Relaxed crystal structures

LiNb7O12 (P21/c), relaxed in r2SCAN:
{"group": "P2_1/c", "cell": {"a": 10.697, "b": 9.539, "c": 10.217, "beta": 104.02}, "sites": [["Li", "4e", 0.4177, 0.0734, 0.0306], ["Nb", "4e", 0.0026, 0.61, 0.6585], ["Nb", "4e", 0.1406, 0.6319, 0.9628], ["Nb", "4e", 0.1568, 0.1249, 0.6164], ["Nb", "4e", 0.2768, 0.1212, 0.4062], ["Nb", "4e", 0.2856, 0.6223, 0.2499], ["Nb", "4e", 0.4082, 0.6246, 0.0394], ["Nb", "4e", 0.4261, 0.1225, 0.6917], ["O", "2a", 0, 0, 0], ["O", "2c", 0, 0, 0.5], ["O", "4e", 0.0071, 0.2295, 0.6767], ["O", "4e", 0.1309, 0.748, 0.128], ["O", "4e", 0.1374, 0.507, 0.7838], ["O", "4e", 0.1414, 0.0092, 0.7881], ["O", "4e", 0.141, 0.2494, 0.9467], ["O", "4e", 0.2768, 0.7531, 0.4138], ["O", "4e", 0.2901, 0.2518, 0.2346], ["O", "4e", 0.4237, 0.0016, 0.8578], ["O", "4e", 0.4201, 0.7487, 0.203], ["O", "4e", 0.4327, 0.2341, 0.5159], ["O", "4e", 0.4298, 0.5021, 0.8665]]}

Mg4VO5 (I4/m), relaxed in r2SCAN:
{"group": "I4/m", "cell": {"a": 6.687, "c": 4.23}, "sites": [["Mg", "8h", 0.1997, 0.3987, 0], ["V", "2a", 0, 0, 0], ["O", "2b", 0, 0, 0.5], ["O", "8h", 0.1033, 0.6948, 0]]}

Mg4VO5 (R-3m), relaxed in r2SCAN:
{"group": "R-3m", "cell": {"a": 2.971, "c": 36.853}, "sites": [["V", "3a", 0, 0, 0], ["Mg", "6c", 0, 0, 0.4012], ["Mg", "6c", 0, 0, 0.1996], ["O", "6c", 0, 0, 0.2977], ["O", "6c", 0, 0, 0.1008], ["O", "3b", 0, 0, 0.5]]}

K2NpO4 (I4/mmm), relaxed in r2SCAN:
{"group": "I4/mmm", "cell": {"a": 4.307, "c": 13.13}, "sites": [["K", "4e", 0, 0, 0.3503], ["Np", "2a", 0, 0, 0], ["O", "4c", 0, 0.5, 0], ["O", "4e", 0, 0, 0.145]]}

Gd4Zr3O12 (P-1), relaxed in r2SCAN:
{"group": "P-1", "cell": {"a": 6.37, "b": 6.637, "c": 6.435, "alpha": 99.89, "beta": 99.84, "gamma": 98.14}, "sites": [["Zr", "1a", 0, 0, 0], ["Zr", "2i", 0.1525, 0.3322, 0.601], ["Gd", "2i", 0.6151, 0.1335, 0.3003], ["Gd", "2i", 0.3005, 0.6092, 0.1345], ["O", "2i", 0.312, 0.9406, 0.0637], ["O", "2i", 0.0785, 0.2991, 0.9069], ["O", "2i", 0.9847, 0.1235, 0.3195], ["O", "2i", 0.4077, 0.5629, 0.8094], ["O", "2i", 0.8312, 0.4257, 0.5684], ["O", "2i", 0.5874, 0.8186, 0.4159]]}
